Relaxed point defects in Cr2Te3O9 (P63/m)

Each is one defect in a periodic cell, named by the atoms that it adds and removes. Nearby atoms may have rearranged, and its site needn't be the most stable one. Unless it was free, the lattice is the bulk crystal's, which may come from another functional.

One Te vacancy (Cr12O54Te17, net moment 0.9 μB), relaxed in r2SCAN:
83
Lattice="9.0701 0 -7.5425 -4.535 7.8549 -7.5425 9.0701 15.7098 -7.5425" pbc="T T T"
O 12.719 19.69 -19.4
O 9.765 22.488 -18.432
Cr 13.601 18.337 -18.318
O 9.92 19.657 -18.233
O 14.317 16.99 -16.972
O 12.103 18.412 -16.957
Te 7.25 19.536 -16.996
Te 11.189 20.114 -16.905
O 5.502 11.813 -15.584
O 11.934 12.978 -15.578
O 14.313 14.523 -15.61
Cr 13.631 18.328 -15.617
O 7.488 20.757 -15.559
O 5.24 14.652 -15.549
O 10.068 19.604 -15.479
Cr 4.537 13.143 -14.558
O 12.893 16.868 -14.567
O 8.2 11.822 -14.542
Cr 13.572 13.081 -14.549
O 6.142 18.387 -14.539
Te 6.925 11.384 -13.196
O 3.742 11.836 -13.213
O 12.725 11.799 -13.184
Te 10.809 11.896 -13.222
O 15.081 13.015 -13.196
O 6.055 13.085 -13.2
O 12.865 14.419 -13.206
O 3.801 14.454 -13.198
Te 4.806 16.103 -13.223
Te 13.888 16.058 -13.173
Te 2.438 19.199 -13.215
O 8.312 19.582 -13.202
Te 6.391 19.687 -13.183
Cr 4.525 13.122 -11.852
O 1.622 10.569 -11.848
O 10.602 10.661 -11.78
O 8.176 11.854 -11.843
Cr 13.582 13.104 -11.839
O 3.79 16.885 -11.828
O 6.168 18.396 -11.819
O 8.225 9.212 -11.676
O 7.414 5.122 -10.866
Cr 8.965 10.396 -10.893
Cr 0.003 10.495 -10.769
O 5.479 11.766 -10.835
O 2.925 13.013 -10.773
O 11.976 13.044 -10.75
O 5.264 14.552 -10.779
O 9.808 6.599 -10.706
Te 7.276 3.86 -9.469
Te 11.191 4.446 -9.466
Te -0.317 7.481 -9.451
O 9.735 9.172 -9.482
O 7.608 10.626 -9.465
O 5.353 3.907 -9.429
Te 8.762 7.494 -9.45
O 0.667 9.148 -9.38
O -1.46 10.606 -9.39
Te 2.698 11.702 -9.427
O 0.799 11.754 -9.436
O 9.89 11.776 -9.403
Te 6.634 12.3 -9.433
Te 4.225 15.365 -9.424
O 0.713 6.551 -8.201
O 7.493 5.187 -8.133
Cr 9.076 10.51 -8.088
O 5.409 11.748 -8.107
Cr -0.111 10.364 -7.96
O -0.86 9.18 -7.205
O 1.52 10.6 -7.058
O 8.149 11.872 -7.053
O 6.203 2.717 -7.04
O 3.713 3.971 -6.98
O 8.293 9.082 -7.014
Cr -0.046 5.282 -6.949
O -0.617 6.402 -5.796
Te 2.437 3.476 -5.672
Te 6.347 4.006 -5.671
O 1.532 5.163 -5.66
O 3.782 1.189 -4.293
O 3.614 3.985 -4.265
Cr 0.009 5.238 -4.343
O 0.892 3.869 -3.217
